Relaxed structures from a DFT study of interstitial C near the interface of SiO2 on the polar faces of 4H-SiC

They can include metastable forms and reference structures, such as a clean host or a free molecule. Learned potentials proposed many of the starting structures, and made any amorphous part.

A periodic cell (C183H16O126Si240, charge -1, net moment 1 μB), relaxed in HSE06:
565
Lattice="10.6704 11.089 0 -11.524 11.089 0 -0.8096 0.6209 25.9901" pbc="T T T"
C 4.055 4.634 0.513
C 3.629 15.72 0.51
C 3.163 7.626 0.636
C 2.736 18.712 0.636
C 0.965 5.301 0.733
C -4.945 6.862 0.711
C 6.151 6.863 0.712
C -2.826 9.031 0.713
C 8.27 9.031 0.715
C -3.562 12.136 0.742
C 7.533 12.136 0.745
C -6.591 12.723 0.655
C 4.508 12.719 0.66
C 0.54 16.389 0.734
C 1.884 2.382 0.772
C -1.087 3.053 0.803
C -1.917 6.068 0.82
C 0.18 8.29 0.816
C -5.796 9.817 0.792
C 5.303 9.817 0.794
C -8.783 10.561 0.772
C 2.316 10.562 0.774
C -0.675 11.203 0.781
C 10.421 11.203 0.781
C 1.458 13.47 0.775
C -1.511 14.142 0.804
C -4.494 14.98 0.787
C 6.603 14.979 0.791
C -2.341 17.158 0.813
C -0.247 19.379 0.815
Si 2.748 5.853 1.181
Si -7.899 13.987 1.243
Si 3.2 13.985 1.245
Si 2.322 16.939 1.181
Si -6.226 8.085 1.341
Si 4.872 8.087 1.342
Si -4.066 10.327 1.281
Si 7.031 10.327 1.284
Si -5.791 16.219 1.302
Si 5.305 16.218 1.302
Si 0.604 3.58 1.397
Si -2.364 4.32 1.405
Si -0.229 6.585 1.448
Si -3.248 7.322 1.36
Si 1.892 8.82 1.356
Si -1.119 9.5 1.389
Si -7.065 11.044 1.371
Si 4.032 11.043 1.376
Si -10.068 11.751 1.394
Si 1.03 11.752 1.396
Si -4.929 13.266 1.359
Si 6.168 13.265 1.365
Si 0.179 14.669 1.4
Si -2.788 15.411 1.4
Si -0.655 17.674 1.447
Si -3.673 18.411 1.358
Si 1.465 19.908 1.355
Si -1.545 20.589 1.39
Si -1.893 12.455 1.51
Si 9.203 12.455 1.512
C 2.749 5.845 3.129
C 2.324 16.932 3.13
C -3.224 7.32 3.24
C -6.221 8.072 3.222
C 4.876 8.074 3.223
C 1.905 8.807 3.24
C -4.064 10.314 3.196
C 7.034 10.314 3.2
C -7.063 11.037 3.246
C -4.93 13.242 3.241
C 6.166 13.242 3.248
C -7.904 13.988 3.166
C 3.194 13.988 3.17
C -5.797 16.202 3.199
C 5.299 16.201 3.201
C -3.649 18.41 3.239
C 1.478 19.895 3.239
C 0.618 3.61 3.27
C -2.364 4.358 3.273
C -0.223 6.573 3.298
C -1.098 9.522 3.267
C 4.035 11.037 3.251
C -10.057 11.758 3.269
C 1.042 11.758 3.271
C -1.921 12.478 3.341
C 9.174 12.478 3.342
C 0.193 14.699 3.273
C -2.788 15.449 3.269
C -0.648 17.662 3.297
C -1.525 20.611 3.267
Si 2.34 4.128 3.825
Si 4.447 6.343 3.828
Si -4.508 8.573 3.841
Si 6.591 8.573 3.841
Si -6.215 14.478 3.846
Si 1.916 15.216 3.83
Si 4.02 17.431 3.83
Si 0.21 1.897 3.928
Si -0.654 4.845 3.899
Si -3.662 5.596 3.861
Si 1.496 7.074 3.857
Si -1.518 7.805 3.895
Si -7.491 9.308 3.871
Si 3.606 9.309 3.873
Si 0.618 10.028 3.887
Si -2.372 10.752 3.905
Si 8.725 10.751 3.908
Si -5.354 11.52 3.865
Si 5.744 11.519 3.871
Si -8.339 12.269 3.861
Si 2.758 12.27 3.866
Si -0.216 12.986 3.929
Si -3.225 13.724 3.894
Si 7.87 13.723 3.9
Si 4.882 14.478 3.852
Si -1.078 15.935 3.899
Si -4.087 16.686 3.859
Si 1.071 18.161 3.858
Si -1.943 18.894 3.895
Si 0.192 21.115 3.887
C 2.344 4.129 5.731
C -3.656 5.597 5.749
C 4.454 6.346 5.728
C 1.495 7.076 5.748
C -4.508 8.567 5.736
C 6.591 8.568 5.737
C -6.21 14.473 5.741
C 4.887 14.473 5.75
C 1.92 15.218 5.738
C -4.08 16.688 5.746
C 4.027 17.434 5.731
C 1.07 18.163 5.748
C 0.201 1.9 5.796
C -0.655 4.851 5.773
C -1.513 7.809 5.773
C -7.488 9.306 5.76
C 3.609 9.307 5.763
C 0.624 10.032 5.777
C -2.372 10.757 5.78
C 8.726 10.755 5.784
C -5.353 11.509 5.752
C 5.745 11.508 5.759
C -8.339 12.265 5.758
C 2.76 12.265 5.765
C -0.223 12.989 5.799
C -3.224 13.724 5.769
C 7.87 13.723 5.775
C -1.078 15.942 5.773
C -1.937 18.898 5.773
C 0.197 21.119 5.777
Si 0.641 3.631 6.382
Si -2.37 4.363 6.378
Si 2.764 5.846 6.383
Si -0.215 6.581 6.373
Si -3.234 7.329 6.366
Si -6.212 8.068 6.376
Si 4.887 8.069 6.373
Si 1.91 8.8 6.392
Si -1.084 9.534 6.4
Si -4.081 10.28 6.396
Si 7.017 10.279 6.401
Si -7.059 11.028 6.391
Si 4.039 11.029 6.396
Si -10.041 11.76 6.404
Si 1.058 11.76 6.408
Si -1.943 12.487 6.386
Si 9.154 12.486 6.39
Si -4.935 13.23 6.374
Si 6.16 13.229 6.384
Si -7.91 13.985 6.384
Si 3.189 13.985 6.395
Si 0.217 14.721 6.386
Si -2.793 15.453 6.374
Si -5.793 16.203 6.36
Si 5.303 16.204 6.369
Si 2.339 16.936 6.392
Si -0.638 17.67 6.377
Si -3.657 18.419 6.365
Si 1.484 19.887 6.393
Si -1.509 20.621 6.405
C -5.369 5.117 8.249
C -0.208 6.585 8.244
C -3.234 7.334 8.236
C -4.936 13.222 8.248
C -2.786 15.452 8.246
C -5.793 16.207 8.237
C -0.631 17.677 8.249
C -3.657 18.427 8.236
C 0.648 3.633 8.255
C -2.364 4.36 8.251
C 2.763 5.847 8.276
C -6.209 8.066 8.265
C 4.891 8.068 8.265
C -9.184 8.797 8.275
C 1.912 8.801 8.279
C -1.079 9.539 8.277
C -4.079 10.283 8.28
C 7.019 10.283 8.289
C -7.059 11.025 8.279
C 4.039 11.025 8.289
C -10.043 11.764 8.284
C 1.058 11.763 8.293
C -1.942 12.484 8.253
C 9.153 12.484 8.257
C 6.157 13.22 8.263
C -7.908 13.982 8.273
C 3.192 13.98 8.29
C 0.224 14.722 8.259
C 2.338 16.937 8.286
C -1.506 20.627 8.284
Si -1.931 6.118 8.825
Si -1.478 14.199 8.848
Si -4.526 14.953 8.829
Si 6.566 14.952 8.843
Si -2.353 17.21 8.825
Si -1.053 3.109 8.85
Si 1.058 5.349 8.91
Si -4.932 6.838 8.901
Si -7.903 7.573 8.934
Si 3.194 7.569 8.917
Si 0.203 8.304 8.9
Si -2.794 9.047 8.896
Si -5.786 9.784 8.921
Si 5.314 9.787 8.925
Si -8.766 10.523 8.91
Si 2.337 10.527 8.918
Si -11.756 11.27 8.909
Si -0.66 11.27 8.907
Si -3.645 12.011 8.909
Si 7.452 12.011 8.92
Si -6.636 12.75 8.926
Si 4.46 12.745 8.946
Si -9.609 13.493 8.92
Si 1.488 13.495 8.929
Si -7.485 15.702 8.913
Si 3.61 15.704 8.93
Si 0.633 16.441 8.919
Si -5.354 17.924 8.889
Si -0.216 19.395 8.914
Si -3.22 20.139 8.906
C -1.039 3.096 10.707
C -1.927 6.121 10.668
C -1.463 14.185 10.704
C -4.53 14.946 10.674
C 6.558 14.943 10.691
C -2.35 17.218 10.666
C 1.06 5.345 10.815
C -4.93 6.839 10.796
C -7.897 7.575 10.838
C 3.201 7.571 10.818
C 0.202 8.296 10.786
C -2.788 9.042 10.778
C -5.783 9.785 10.811
C 5.316 9.786 10.827
C -8.775 10.526 10.779
C 2.334 10.527 10.803
C -11.762 11.279 10.794
C -0.662 11.277 10.794
C -3.638 12.015 10.811
C 7.457 12.016 10.825
C -6.635 12.755 10.832
C -9.609 13.503 10.819
C 1.487 13.502 10.829
C -7.477 15.706 10.814
C 3.615 15.705 10.834
C 0.634 16.436 10.822
C -5.35 17.923 10.782
C -0.214 19.393 10.8
C -3.22 20.139 10.796
C 4.458 12.742 10.87
Si -2.36 4.357 11.092
Si -2.781 15.452 11.085
Si -5.323 5.104 11.406
Si -0.251 6.562 11.393
Si -3.208 7.302 11.387
Si 1.904 8.801 11.416
Si -1.078 9.543 11.389
Si -4.068 10.273 11.415
Si 7.029 10.283 11.441
Si -7.083 11.009 11.441
Si -10.045 11.766 11.401
Si 1.05 11.768 11.407
Si -1.933 12.517 11.448
Si -4.912 13.261 11.432
Si -5.744 16.185 11.385
Si -0.671 17.661 11.403
Si -3.631 18.392 11.385
Si -1.497 20.635 11.398
Si -1.503 1.428 11.455
Si 0.611 3.623 11.453
Si 2.773 5.846 11.451
Si -6.198 8.076 11.505
Si 4.909 8.06 11.466
Si -9.178 8.815 11.47
Si 4.028 11.001 11.483
Si 6.184 13.257 11.454
Si -7.912 13.994 11.486
Si 3.179 13.996 11.505
Si 0.183 14.716 11.458
Si 2.341 16.945 11.479
C -2.353 4.339 12.814
C -2.769 15.438 12.806
C -5.277 5.089 13.287
C -0.273 6.531 13.291
C -3.175 7.267 13.276
C -9.172 8.828 13.341
C 1.886 8.796 13.287
C -1.071 9.558 13.255
C -4.053 10.267 13.279
C 7.028 10.281 13.327
C -7.09 11.017 13.279
C -10.046 11.775 13.252
C 1.056 11.768 13.262
C -5.696 16.172 13.264
C -0.693 17.632 13.287
C -3.613 18.362 13.277
C -1.496 20.654 13.263
C -1.508 1.455 13.429
C 0.571 3.628 13.401
C 2.794 5.861 13.355
C -6.159 8.062 13.442
C 4.928 8.052 13.408
C 4.026 10.979 13.405
C -1.935 12.542 13.421
C -4.881 13.288 13.359
C 6.201 13.265 13.381
C -7.935 14.024 13.442
C 0.143 14.716 13.406
C 2.36 16.954 13.381
C 3.161 14.01 13.46
Si -0.895 4.792 13.838
Si -3.452 5.44 13.791
Si -1.487 7.814 13.841
Si -1.315 15.899 13.834
Si -3.874 16.529 13.783
Si -1.91 18.906 13.834
Si -2.734 2.882 13.871
Si 4.566 6.291 13.926
Si 1.431 7.071 13.887
Si -10.449 10.045 13.879
Si 0.623 10.046 13.875
Si -2.37 10.771 13.914
Si 8.743 10.775 13.927
Si -5.366 11.525 13.854
Si -8.341 12.236 13.917
Si -3.155 13.979 13.859
Si -6.169 14.499 13.947
Si 0.236 1.873 13.987
Si 2.255 4.195 14.029
Si -6.548 6.315 13.961
Si -4.421 8.525 13.951
Si 6.675 8.526 13.955
Si 3.562 9.211 14.03
Si 5.751 11.517 13.966
Si 2.739 12.238 13.96
Si -0.199 12.963 13.988
Si 4.928 14.504 13.961
Si 1.823 15.288 14.046
Si 1.02 18.196 13.954
Si -7.416 9.287 14.274
C -2.365 4.408 15.129
C -2.793 15.502 15.121
H 1.27 7.143 15.335
H 0.707 18.079 15.376
O -1.521 7.948 15.473
O -10.426 10.227 15.524
O 0.678 10.207 15.52
O -2.355 10.502 15.546
O -1.978 19.03 15.465
O 1.993 4.477 15.648
O -6.339 6.094 15.588
O 4.798 6.135 15.557
O -8.063 8.378 15.594
O -4.07 8.532 15.575
O 7 8.558 15.586
O 3.326 8.924 15.647
O -6.52 10.074 15.622
O 8.739 10.511 15.559
C -5.748 11.175 15.587
O 5.642 11.516 15.585
O -8.571 12.132 15.553
O 2.526 12.114 15.59
O -0.003 12.735 15.649
O -6.012 14.697 15.581
O 5.096 14.673 15.594
O 0.433 1.665 15.65
O 1.564 15.511 15.668
Si -2.596 8.991 16.115
Si -3.025 20.086 16.116
H -2.379 4.448 16.214
Si -9.979 11.639 16.202
Si 1.102 11.625 16.212
H -2.812 15.54 16.205
Si 4.725 15.933 16.538
Si -6.347 15.966 16.522
H -0.699 1.761 17.076
Si 2.395 5.113 17.089
O 2.44 6.728 17.086
Si 3.071 8.225 17.102
Si 5.791 11.819 17.149
H -1.16 12.813 17.066
Si 1.935 16.077 17.146
Si -8.118 8.074 17.17
Si -5.381 11.772 17.247
O -4.125 12.801 17.302
O 7.026 12.838 17.335
O 1.923 17.67 17.328
O 3.431 15.529 17.422
O -7.656 15.628 17.406
O -4.871 5.217 17.682
O -2.385 8.921 17.691
O 4.462 12.538 17.749
O -5.271 16.3 17.676
O -2.767 20.018 17.685
O -6.641 8.149 17.835
O 4.526 8.165 17.786
O -9.846 11.473 17.803
O 1.222 11.474 17.814
O -1.072 1.561 17.944
O 6.049 10.387 17.876
O -6.672 12.566 17.852
O -1.548 12.6 17.924
O -9.085 9.027 18.072
O 2.072 9.074 18.053
O -5.073 10.403 18.088
O 1.5 4.573 18.324
Si -2.963 13.211 18.348
O 1.031 15.434 18.325
Si 8.182 13.236 18.389
O -2.406 3.768 18.531
O -2.848 14.836 18.46
Si 5.574 9.034 18.634
O -2.191 6.466 18.729
Si -5.604 9.009 18.711
O -2.575 17.538 18.686
Si -2.76 7.973 18.937
Si -9.64 10.285 18.916
Si 1.477 10.298 18.929
Si -3.13 19.046 18.916
O -4.741 19.125 19.017
O -4.369 8.022 19.068
Si 4.134 13.249 19.17
Si -7.008 13.292 19.247
Si -5.264 4.997 19.274
Si -5.655 16.099 19.277
O 2.568 13.574 19.37
O -8.569 13.684 19.357
Si -2.83 16.122 19.445
Si -2.446 5.062 19.505
O 5.028 14.532 19.475
O -6.092 14.57 19.531
O -0.393 21.119 19.635
Si 1.855 3.717 19.667
O 0.068 10.003 19.654
Si 1.431 14.658 19.694
H -6.676 17.037 19.735
H 4.349 16.977 19.739
O 7.759 12.529 19.783
O -3.384 12.551 19.766
O 4.868 9.483 20.004
O -6.325 9.441 20.086
O 2.524 10.619 20.148
O -4.288 16.287 20.128
O 0.491 3.029 20.197
O -3.92 5.207 20.153
O -8.623 10.624 20.157
O -2.08 8.596 20.251
O 4.59 12.172 20.274
O 0.091 13.955 20.27
O -2.479 19.65 20.252
O -6.61 12.207 20.369
O -1.712 15.878 20.581
O -1.364 4.846 20.68
Si -7.09 10.706 20.713
Si 4.071 10.705 20.668
Si -1.028 9.685 20.797
Si -1.443 20.757 20.8
O 2.402 4.677 20.884
O 1.961 15.672 20.876
Si -0.546 3.599 21.309
O 9.23 10.943 21.322
O -1.866 10.981 21.283
Si -2.893 12.237 21.263
Si 8.244 12.23 21.285
Si -0.969 14.632 21.303
O -1.563 2.437 21.751
O 1.035 6.706 21.776
O -2.056 13.54 21.757
O 0.627 17.749 21.762
O -0.656 20.077 22.047
O -0.27 9.018 22.067
Si 1.629 5.253 22.188
O 4.519 10.636 22.226
O -4.212 11.977 22.185
O 6.914 12.005 22.206
Si 1.202 16.288 22.174
O -6.626 10.636 22.271
O 0.388 4.225 22.501
O -0.058 15.284 22.497
Si 0.176 7.649 22.769
Si -0.224 18.704 22.751
Si -5.504 11.505 23.067
Si 5.615 11.507 23.061
O -1.138 6.801 23.232
O -1.548 17.872 23.219
O 2.515 5.499 23.521
O 2.094 16.533 23.505
O 4.778 12.636 23.828
O -6.307 12.66 23.836
O 1.133 7.942 24.049
O 0.728 18.993 24.035
O -2.271 4.463 24.13
O -2.699 15.554 24.133
O -7.417 14.791 24.238
O -1.347 2.034 24.346
O -6.037 6.002 24.317
O -7.168 8.193 24.288
O 3.925 8.188 24.287
O -4.428 8.253 24.302
O -4.939 10.66 24.313
O 6.162 10.652 24.307
O -1.761 13.127 24.346
O 3.726 14.786 24.253
O -6.461 17.086 24.324
O -4.856 19.337 24.305
O -8.735 10.113 24.351
O 2.382 10.128 24.356
O -2.393 10.385 24.359
O -11.105 11.255 24.354
O -0.003 11.251 24.356
O -8.901 12.67 24.384
O 2.193 12.684 24.39
O -2.818 21.468 24.362
Si -1.513 5.879 24.495
Si -1.932 16.966 24.492
Si -7.856 16.264 24.617
Si 3.248 16.253 24.611
Si -5.787 7.519 24.835
Si 5.308 7.518 24.837
Si -8.665 8.561 24.776
Si 2.432 8.572 24.779
Si -7.448 13.293 24.759
Si 3.657 13.287 24.764
Si -3.789 9.68 24.851
Si 7.31 9.674 24.853
Si -9.606 11.324 24.922
Si 1.496 11.331 24.924
Si -1.468 11.633 24.91
Si 9.626 11.631 24.911
Si -2.308 3.125 25.073
Si -2.727 14.213 25.072
O -0.105 5.672 25.312
O -0.527 16.755 25.313
O -2.552 6.762 25.378
O -4.076 13.234 25.358
O 7.011 13.238 25.359
O -2.965 17.86 25.372
H 0.991 3.01 25.668
H -0.648 8.866 25.712
H -6.635 10.448 25.69
H 4.463 10.451 25.692
H 0.566 14.1 25.671
H -5.273 15.59 25.683
H 5.823 15.586 25.687
H -1.077 19.955 25.711
